WRuAg2 (Cmcm)

This crystal was modelled from WRuIr2 (Cmcm; itself a constructed crystal) by replacing Ir by Ag.

Structure relaxed by PBEsol in our DFT code. Relaxed separately: the hybrid HSE06 (our DFT code), the machine-learned potential PET-MAD-S 1.6 and r2SCAN (our DFT code).

Computing times, on virtual CPUs of a shared AMD EPYC server
Method | k-points | One run
PBEsol (our DFT code) | 8×8×9 | 60 s on 1 CPU
r2SCAN (our DFT code) | 8×8×9 | 53 s on 1 CPU
OFR2 (VASP) | 8×8×9 | not given
HSE06 (our DFT code) | 7×7×7 | 49 s on 8 CPUs
sX-LDA (VASP) | 6×6×8 | not given
PET-MAD-S 1.6 | n/a | 1.1 s on 1 CPU
PBEsol+DMFT (w2dynamics) | 8×8×8 | not given
One run is the wall time to compute the 8-atom cell from scratch, at fixed geometry with those k-points, plus any analysis of its bands, orbitals and charges, which differs between methods. sX-LDA (VASP) takes its exact exchange from every second k-point along each axis. DMFT's k-points and times are for primitive cells, which can have fewer atoms, and one run covers its bands and all the iterations of its loop.

A machine-learned potential finds that this structure, once disturbed, distorts and gains at least 89 meV per atom. HSE06 tends to make a metal's bands too wide and its moments too large, so a GGA is often nearer to measurement. The density of states is a broadened average over interpolated bands, and can be 20% or more from the value at the Fermi level itself.

{"space_group": "Cmcm (No. 63)", "abc_angstrom": [5.222, 10.28, 4.602], "angles": [90, 90, 90], "sites": [["Ru", "4c", 0, 0.3103, 0.25], ["W", "4c", 0, 0.1902, 0.75], ["Ag", "8g", 0.2496, 0.0672, 0.25]]}

At 0 K, PBEsol finds it unstable, with imaginary vibration at the zone centre (down to 60i cm⁻¹). In PBEsol it is unstable against its elements.

Method | Formation energy (eV/atom) | Volume per atom (Å³) | Density of states at E_F (states/eV per atom) | Highest phonon at Γ (cm⁻¹)
PBEsol | 0.490 | 15.44 | 0.58 | 257
HSE06 | 0.590 | 15.78 | 0.44 | n/a
PET-MAD-S 1.6 | 0.535 | 16.19 | n/a | 238
r2SCAN | 0.541 | 15.81 | 0.53 | 252

It has no band gap in PBEsol, and the states at the Fermi level are mainly W d and Ru d. It has none in HSE06 or sX-LDA either. Dynamical mean-field theory (PBEsol+DMFT in w2dynamics; U = 4.7 eV and J = 0.62 eV on Ru d) describes the paramagnet at 600 K. Such results depend on U and J. The paramagnet is a Fermi liquid. It has a mass enhancement of 1.0 and no large unscreened d moment.